Relaxed structures: I4/mmm Cs2HgO2(001) on Fm-3m Mg2Ge(110)

3 cells of Cs2HgO2(001) on 2 of Mg2Ge(110), with [010] along [1-10]; the film is strained by +2.9% and −3.0% in the plane and +0.1% along its normal. The learned potential PET-MAD placed the film on the substrate, for up to three pairs of terminations. DFT then relaxed up to 6 Å on each side of the interface, with the rest of the substrate held and the rest of the film rigid, and the same atoms of each slab alone.

The interface (18 Cs, 20 Ge, 9 Hg, 40 Mg and 18 O atoms), relaxed in r2SCAN+rVV10:
105
Lattice="4.4848 0 0 0 12.685 0 0 0 57.6" pbc="T T F"
Ge 2.243 3.172 7.117
Ge 2.243 9.514 7.117
Mg 0.001 1.714 7.21
Mg 0.001 4.628 7.213
Mg 0.001 8.056 7.21
Mg 0.001 10.97 7.213
Ge 0 0 9.332
Ge 0 6.343 9.332
Mg 2.243 1.612 9.364
Mg 2.244 4.731 9.363
Mg 2.243 7.954 9.364
Mg 2.244 11.074 9.363
Mg 0 1.586 11.63
Ge 2.242 3.171 11.63
Mg 0 4.757 11.63
Mg 0 7.928 11.63
Ge 2.242 9.514 11.63
Mg 0 11.099 11.63
Ge 0 0 13.873
Mg 2.242 1.586 13.873
Mg 2.242 4.757 13.873
Ge 0 6.343 13.873
Mg 2.242 7.928 13.873
Mg 2.242 11.099 13.873
Mg 0 1.586 16.115
Ge 2.242 3.171 16.115
Mg 0 4.757 16.115
Mg 0 7.928 16.115
Ge 2.242 9.514 16.115
Mg 0 11.099 16.115
Ge 0 0 18.357
Mg 2.242 1.586 18.357
Mg 2.242 4.757 18.357
Ge 0 6.343 18.357
Mg 2.242 7.928 18.357
Mg 2.242 11.099 18.357
Mg 0 1.586 20.6
Ge 2.242 3.171 20.6
Mg 0 4.757 20.6
Mg 0 7.928 20.6
Ge 2.242 9.514 20.6
Mg 0 11.099 20.6
Ge 4.484 6.349 22.829
Ge 4.484 12.678 22.829
Mg 2.241 1.573 22.853
Mg 2.242 4.77 22.853
Mg 2.242 7.923 22.871
Mg 2.242 11.103 22.871
Mg 4.483 1.559 25.104
Ge 2.241 3.172 25.144
Mg 4.483 4.784 25.106
Mg 4.483 7.9 25.139
Mg 4.483 11.126 25.136
Ge 2.241 9.511 25.201
Mg 2.24 1.484 27.281
Mg 2.241 4.854 27.291
Mg 2.24 11.244 27.343
Ge 4.483 0.017 27.374
Ge 4.483 6.324 27.374
Mg 2.241 7.784 27.358
Cs 4.479 9.586 30.809
Cs 4.478 1.073 31.014
Cs 4.479 5.4 31.025
O 2.245 3.237 31.294
O 2.243 7.558 31.331
O 2.241 11.615 31.342
Hg 2.231 3.233 33.265
Hg 2.231 7.524 33.296
Hg 2.231 11.635 33.307
O 2.22 3.23 35.233
O 2.22 7.463 35.263
O 2.221 11.682 35.273
Cs 4.467 1.117 35.671
Cs 4.467 5.345 35.671
Cs 4.467 9.573 35.671
Cs 2.224 3.231 38.168
Cs 2.224 7.459 38.168
Cs 2.224 11.688 38.168
O 4.467 1.117 38.582
O 4.467 5.345 38.582
O 4.467 9.573 38.582
Hg 4.467 1.117 40.567
Hg 4.467 5.345 40.567
Hg 4.467 9.573 40.567
O 4.467 1.117 42.552
O 4.467 5.345 42.552
O 4.467 9.573 42.552
Cs 2.224 3.231 42.965
Cs 2.224 7.459 42.965
Cs 2.224 11.688 42.965
Cs 4.467 1.117 45.463
Cs 4.467 5.345 45.463
Cs 4.467 9.573 45.463
O 2.224 3.231 45.877
O 2.224 7.459 45.877
O 2.224 11.688 45.877
Hg 2.227 3.236 47.845
Hg 2.227 7.464 47.845
Hg 2.227 11.692 47.845
O 2.232 3.24 49.81
O 2.232 7.469 49.81
O 2.232 11.697 49.81
Cs 4.471 1.123 50.366
Cs 4.471 5.352 50.366
Cs 4.471 9.58 50.366

The strained slab of I4/mmm Cs2HgO2(001) alone (18 Cs, 9 Hg and 18 O atoms), relaxed in r2SCAN+rVV10:
45
Lattice="4.4848 0 0 0 12.685 0 0 0 33.6" pbc="T T F"
Cs 4.469 1.12 7.079
Cs 4.467 5.351 7.08
Cs 4.47 9.578 7.077
O 2.234 3.24 7.562
O 2.232 7.469 7.561
O 2.232 11.696 7.56
Hg 2.224 3.231 9.528
Hg 2.224 7.461 9.526
Hg 2.224 11.688 9.526
O 2.216 3.224 11.494
O 2.217 7.452 11.493
O 2.217 11.68 11.492
Cs 4.463 1.109 11.917
Cs 4.463 5.338 11.917
Cs 4.463 9.566 11.917
Cs 2.22 3.223 14.415
Cs 2.22 7.452 14.415
Cs 2.22 11.68 14.415
O 4.463 1.109 14.828
O 4.463 5.338 14.828
O 4.463 9.566 14.828
Hg 4.463 1.109 16.813
Hg 4.463 5.338 16.813
Hg 4.463 9.566 16.813
O 4.463 1.109 18.798
O 4.463 5.338 18.798
O 4.463 9.566 18.798
Cs 2.22 3.223 19.212
Cs 2.22 7.452 19.212
Cs 2.22 11.68 19.212
Cs 4.463 1.109 21.709
Cs 4.463 5.338 21.709
Cs 4.463 9.566 21.709
O 2.22 3.223 22.123
O 2.22 7.452 22.123
O 2.22 11.68 22.123
Hg 2.224 3.228 24.091
Hg 2.224 7.457 24.091
Hg 2.224 11.685 24.091
O 2.228 3.233 26.056
O 2.228 7.462 26.056
O 2.228 11.69 26.056
Cs 4.467 1.116 26.613
Cs 4.467 5.344 26.613
Cs 4.467 9.573 26.613
